Relaxed structures from a DFT study of Si(nPr)(OMe)3 adsorbed on α-cristobalite SiO2(101) with 4.9 single silanols per nm²

They can include metastable forms and reference structures, such as a clean host or a free molecule. Learned potentials proposed many of the starting structures, and made any amorphous part.

A slab (C6H32O67Si33), relaxed in r2SCAN+rVV10 with the first 40 atoms held:
138
Lattice="12.8567 0 0 -2.0524 12.6918 0 0 0 32" pbc="T T F"
H 7.08 2.814 5
H 3.353 5.987 5
H -0.375 9.16 5
H 8.755 12.333 5
H 1.73 0.184 5.474
H 10.859 3.357 5.474
H 7.132 6.53 5.474
H 3.405 9.703 5.474
O 5.86 1.102 6.332
O 2.133 4.275 6.332
O 11.262 7.448 6.332
O 7.535 10.621 6.332
Si 6.589 2.542 6.355
Si 2.862 5.715 6.355
Si -0.866 8.888 6.355
Si 8.264 12.061 6.355
Si 2.254 0.294 6.843
O 9.267 0.518 6.773
Si 11.383 3.467 6.843
O 5.539 3.691 6.773
Si 7.656 6.64 6.843
O 1.812 6.864 6.773
Si 3.929 9.813 6.843
O 10.941 10.037 6.773
O 0 2.816 6.898
O 9.129 5.989 6.898
O 5.402 9.162 6.898
O 1.675 12.335 6.898
Si 5.232 0.017 7.345
O 2.383 1.84 7.29
Si 1.505 3.19 7.345
O 11.512 5.013 7.29
Si 10.634 6.363 7.345
O 7.785 8.186 7.29
Si 6.907 9.536 7.345
O 4.058 11.358 7.29
O 7.806 2.577 7.414
O 4.078 5.75 7.414
O 0.351 8.923 7.414
O 9.48 12.096 7.414
Si 9.102 1.722 7.841
Si 5.374 4.891 7.846
O 10.41 2.67 7.867
O 6.68 5.843 7.865
Si 1.651 8.064 7.851
O 2.954 9.02 7.864
Si 10.78 11.24 7.857
O -0.773 12.192 7.864
O 5.263 0.66 8.821
O 1.566 3.805 8.834
O 10.682 6.969 8.841
O 6.908 10.17 8.835
O 8.863 1.151 9.328
O 5.153 4.294 9.329
O 1.464 7.482 9.344
O 10.59 10.7 9.371
O 1.823 11.633 10.232
Si 4.633 0.371 10.272
O 0.189 2.112 10.285
Si 0.956 3.538 10.298
O 9.275 5.298 10.299
Si 10.077 6.702 10.31
O 5.587 8.434 10.282
Si 6.311 9.877 10.305
O 3.594 1.546 10.649
O -0.077 4.73 10.634
O 9.059 7.906 10.661
O 5.254 11.025 10.731
Si 9.424 1.309 10.83
Si 5.72 4.459 10.833
O 10.892 0.652 10.926
O 7.191 3.802 10.945
Si 1.998 7.66 10.864
Si -1.753 10.868 10.901
O 3.469 7.023 11.035
O -0.275 10.252 11.075
O 5.86 6.011 11.243
O 9.56 2.851 11.3
O 2.111 9.222 11.261
O 5.818 0.386 11.369
Si 12.386 1.097 11.355
O 2.122 3.549 11.418
Si 8.698 4.221 11.358
O 11.247 6.702 11.425
Si 5.005 7.378 11.372
O 7.514 9.92 11.387
Si 1.273 10.596 11.355
O -1.665 12.415 11.373
O 8.417 0.516 11.809
Si 3.444 2.689 11.792
O 4.723 3.675 11.834
Si -0.274 5.855 11.786
O 0.969 6.886 11.836
Si 8.82 9.05 11.776
Si 5.077 12.229 11.792
O 10.088 10.051 11.862
O 12.395 1.855 12.795
O 8.791 4.891 12.834
O 1.435 11.275 12.829
O 5.106 7.985 12.869
H 6.989 2.354 13.127
H -0.339 4.168 13.21
O -0.444 5.128 13.225
H 5.98 8.208 13.206
O 8.489 8.37 13.218
H 2.316 11.238 13.219
H 2.937 1.14 13.306
O 3.335 2.015 13.262
H 8.79 7.463 13.345
O 4.856 11.637 13.287
H 11.685 1.573 13.407
H 8.937 4.281 13.581
H 7.617 11.675 13.656
H 9.377 11.883 13.742
H 5.103 12.272 13.982
H 5.757 1.721 14.231
C 6.747 2.169 14.174
C 8.433 12.105 14.238
O 10.346 0.842 14.309
H 6.748 3.112 14.721
O 7.692 1.247 14.751
O 9.444 3.207 14.961
H 10.712 4.824 15.017
Si 9.211 1.602 15.227
H 8.451 11.666 15.238
H 11.486 3.291 15.43
C 10.573 3.882 15.543
H 10.391 4.068 16.603
C 9.409 1.149 17.008
H 9.276 0.067 17.12
H 10.441 1.352 17.318
H 7.401 1.64 17.623
H 8.528 2.964 17.798
C 8.423 1.881 17.929
C 8.62 1.527 19.397
H 8.489 0.455 19.558
H 9.626 1.79 19.73
H 7.907 2.052 20.035

A slab (C6H32O67Si33), relaxed in r2SCAN+rVV10 with the first 40 atoms held:
138
Lattice="12.8567 0 0 -2.0524 12.6918 0 0 0 32" pbc="T T F"
H 7.08 2.814 5
H 3.353 5.987 5
H -0.375 9.16 5
H 8.755 12.333 5
H 1.73 0.184 5.474
H 10.859 3.357 5.474
H 7.132 6.53 5.474
H 3.405 9.703 5.474
O 5.86 1.102 6.332
O 2.133 4.275 6.332
O 11.262 7.448 6.332
O 7.535 10.621 6.332
Si 6.589 2.542 6.355
Si 2.862 5.715 6.355
Si -0.866 8.888 6.355
Si 8.264 12.061 6.355
Si 2.254 0.294 6.843
O 9.267 0.518 6.773
Si 11.383 3.467 6.843
O 5.539 3.691 6.773
Si 7.656 6.64 6.843
O 1.812 6.864 6.773
Si 3.929 9.813 6.843
O 10.941 10.037 6.773
O 0 2.816 6.898
O 9.129 5.989 6.898
O 5.402 9.162 6.898
O 1.675 12.335 6.898
Si 5.232 0.017 7.345
O 2.383 1.84 7.29
Si 1.505 3.19 7.345
O 11.512 5.013 7.29
Si 10.634 6.363 7.345
O 7.785 8.186 7.29
Si 6.907 9.536 7.345
O 4.058 11.358 7.29
O 7.806 2.577 7.414
O 4.078 5.75 7.414
O 0.351 8.923 7.414
O 9.48 12.096 7.414
Si 1.65 8.065 7.846
Si 10.778 11.239 7.848
Si 9.107 1.719 7.851
O 10.408 2.677 7.862
Si 5.376 4.89 7.85
O 6.678 5.846 7.865
O 2.952 9.02 7.866
O -0.773 12.191 7.864
O 5.276 0.653 8.826
O 1.551 3.841 8.82
O 10.652 6.997 8.831
O 6.901 10.163 8.835
O 8.943 1.139 9.349
O 5.17 4.293 9.338
O 1.445 7.479 9.338
O 10.568 10.669 9.343
O 0.142 2.141 10.218
Si 4.642 0.411 10.284
Si 0.899 3.57 10.263
O 9.208 5.356 10.276
Si 10.006 6.763 10.29
O 5.483 8.531 10.324
Si 6.288 9.938 10.311
O 1.794 11.693 10.27
O 3.616 1.616 10.614
O -0.139 4.756 10.614
O 9.012 7.979 10.65
O 5.282 11.147 10.684
Si 9.45 1.368 10.871
Si 5.689 4.497 10.858
Si 1.958 7.673 10.857
Si -1.745 10.858 10.854
O -0.278 10.202 11.004
O 10.923 0.747 11.104
O 7.152 3.852 11.054
O 3.421 7.028 11.066
O 9.572 2.938 11.226
O 5.826 6.065 11.21
O -1.6 12.42 11.249
O 2.096 9.234 11.25
Si 1.251 10.613 11.341
O 5.801 0.436 11.406
Si 12.471 1.105 11.354
O 2.057 3.599 11.394
Si 8.677 4.275 11.366
O 11.186 6.749 11.401
Si 4.961 7.415 11.379
O 7.487 9.954 11.392
O 8.409 0.613 11.841
Si 3.381 2.74 11.753
O 4.645 3.744 11.844
Si -0.35 5.889 11.751
O 0.915 6.899 11.827
Si 8.811 9.118 11.793
Si 5.09 12.306 11.809
O 10.098 10.097 11.852
O -0.165 1.8 12.816
O 1.439 11.283 12.81
O 8.76 4.894 12.863
O 5.216 7.91 12.898
H 0.744 1.775 13.146
O 3.034 2.022 13.177
H 9.627 5.14 13.201
O -0.605 5.187 13.198
H 3.449 1.168 13.341
H -0.432 4.24 13.257
O 8.661 8.476 13.273
O 4.956 11.706 13.303
H 7.867 7.954 13.425
H 4.593 8.5 13.356
H 1.411 10.608 13.521
H 4.212 11.13 13.517
H -0.51 8.823 13.591
H 2.277 6.392 13.932
O 1.36 9.107 14.391
H 3.934 6.16 14.538
C 0.028 8.579 14.507
H 0.055 7.495 14.627
O 3.856 9.435 14.737
C 2.882 6.207 14.823
H 5.872 9.827 14.808
H 2.584 5.255 15.261
H -0.489 9.032 15.357
Si 2.527 8.806 15.51
C 5.081 9.542 15.497
O 2.68 7.224 15.813
H 5.324 8.585 15.964
H 1.155 11.362 16.206
H 4.981 10.315 16.261
H 2.872 11.631 16.382
C 1.999 11.202 16.886
C 2.207 9.695 17.095
H 1.324 9.255 17.573
H 3.033 9.517 17.793
H 3.649 0.323 18.016
C 1.748 11.949 18.19
H 0.861 11.56 18.695
H 2.593 11.835 18.872

A slab (C6H32O67Si33), relaxed in r2SCAN+rVV10 with the first 40 atoms held:
138
Lattice="12.8567 0 0 -2.0524 12.6918 0 0 0 32" pbc="T T F"
H 7.08 2.814 5
H 3.353 5.987 5
H -0.375 9.16 5
H 8.755 12.333 5
H 1.73 0.184 5.474
H 10.859 3.357 5.474
H 7.132 6.53 5.474
H 3.405 9.703 5.474
O 5.86 1.102 6.332
O 2.133 4.275 6.332
O 11.262 7.448 6.332
O 7.535 10.621 6.332
Si 6.589 2.542 6.355
Si 2.862 5.715 6.355
Si -0.866 8.888 6.355
Si 8.264 12.061 6.355
Si 2.254 0.294 6.843
O 9.267 0.518 6.773
Si 11.383 3.467 6.843
O 5.539 3.691 6.773
Si 7.656 6.64 6.843
O 1.812 6.864 6.773
Si 3.929 9.813 6.843
O 10.941 10.037 6.773
O 0 2.816 6.898
O 9.129 5.989 6.898
O 5.402 9.162 6.898
O 1.675 12.335 6.898
Si 5.232 0.017 7.345
O 2.383 1.84 7.29
Si 1.505 3.19 7.345
O 11.512 5.013 7.29
Si 10.634 6.363 7.345
O 7.785 8.186 7.29
Si 6.907 9.536 7.345
O 4.058 11.358 7.29
O 7.806 2.577 7.414
O 4.078 5.75 7.414
O 0.351 8.923 7.414
O 9.48 12.096 7.414
Si 5.374 4.889 7.849
Si 1.651 8.066 7.848
Si 10.778 11.239 7.849
Si 9.107 1.719 7.852
O 10.408 2.677 7.863
O 6.679 5.844 7.865
O 2.953 9.02 7.866
O -0.773 12.19 7.865
O 5.275 0.657 8.823
O 1.554 3.84 8.819
O 10.654 6.986 8.837
O 6.903 10.174 8.829
O 8.938 1.14 9.349
O 5.156 4.284 9.331
O 1.452 7.488 9.344
O 10.566 10.672 9.346
O 0.14 2.133 10.209
Si 4.643 0.403 10.278
Si 0.897 3.562 10.258
O 9.201 5.354 10.29
Si 10.007 6.756 10.297
O 5.537 8.511 10.316
Si 6.299 9.942 10.309
O 1.808 11.678 10.257
O 3.604 1.597 10.612
O -0.143 4.747 10.604
O 9.025 7.981 10.657
O 5.277 11.134 10.688
Si 5.678 4.482 10.85
Si 9.441 1.362 10.874
Si 1.969 7.676 10.865
Si -1.742 10.859 10.856
O 7.14 3.829 11.032
O -0.273 10.207 11
O 10.917 0.746 11.1
O 3.434 7.032 11.062
O 9.56 2.931 11.236
O 5.814 6.045 11.21
Si 12.463 1.105 11.349
O 2.091 9.233 11.276
Si 1.254 10.616 11.342
O -1.606 12.42 11.258
O 5.8 0.434 11.399
O 2.052 3.589 11.392
Si 8.657 4.266 11.366
O 11.184 6.726 11.414
Si 4.978 7.419 11.37
O 7.508 9.977 11.378
Si 3.373 2.723 11.749
Si -0.338 5.876 11.746
O 8.406 0.596 11.841
O 4.638 3.726 11.841
O 0.922 6.891 11.825
Si 8.815 9.124 11.793
Si 5.081 12.294 11.812
O 10.115 10.085 11.86
O -0.179 1.815 12.806
O 1.431 11.323 12.795
O 8.703 4.876 12.868
O 5.206 8.022 12.856
H 0.729 1.796 13.139
O 3.027 2.011 13.175
H -0.507 4.201 13.214
O -0.535 5.166 13.2
H 9.525 5.26 13.184
H 3.416 1.141 13.327
O 8.627 8.48 13.268
O 4.929 11.707 13.307
H 7.749 8.125 13.446
H 4.523 7.776 13.512
H -0.625 8.862 13.482
H 1.346 10.689 13.537
H 4.148 11.192 13.54
H 1.943 5.753 13.868
H 3.661 5.364 14.105
C -0.138 8.59 14.418
O 1.168 9.187 14.436
C 2.815 5.929 14.497
O 3.171 7.316 14.479
H -0.079 7.501 14.476
H 5.553 10.088 14.956
O 3.53 9.784 15.162
Si 2.446 8.571 15.255
H -0.73 8.968 15.254
H 2.61 5.596 15.517
C 4.863 9.663 15.681
H 5.131 8.618 15.857
H 4.934 10.219 16.617
H 1.185 7.238 16.843
C 1.925 8.042 16.953
H 3.642 6.792 17.392
H 1.379 8.871 17.418
C 3.05 7.571 17.884
H 3.741 8.399 18.069
H 1.859 6.192 19.056
C 2.524 7.045 19.212
H 1.955 7.816 19.737
H 3.336 6.722 19.866

The free adsorbate (C6H16O3Si), relaxed in r2SCAN+rVV10:
26
C6H16O3Si
Si 0.014 0.099 -0.649
C -0.449 -0.338 3.53
C -0.663 0.182 2.114
C 0.23 -0.519 1.084
H -1.093 0.173 4.248
H -0.664 -1.408 3.588
H 0.587 -0.194 3.847
H -1.711 0.054 1.828
H -0.474 1.26 2.086
H 1.285 -0.404 1.365
H 0.037 -1.598 1.102
C 1.568 2.291 -0.731
O 0.28 1.701 -0.804
H 2.004 2.166 0.266
H 1.464 3.357 -0.931
H 2.244 1.853 -1.469
C 1.133 -2.024 -1.849
O 1.062 -0.617 -1.688
H 0.141 -2.461 -2.005
H 1.749 -2.237 -2.722
H 1.59 -2.499 -0.975
C -2.085 0.254 -2.3
O -1.535 -0.183 -1.065
H -2.151 1.344 -2.33
H -1.48 -0.084 -3.147
H -3.086 -0.167 -2.392
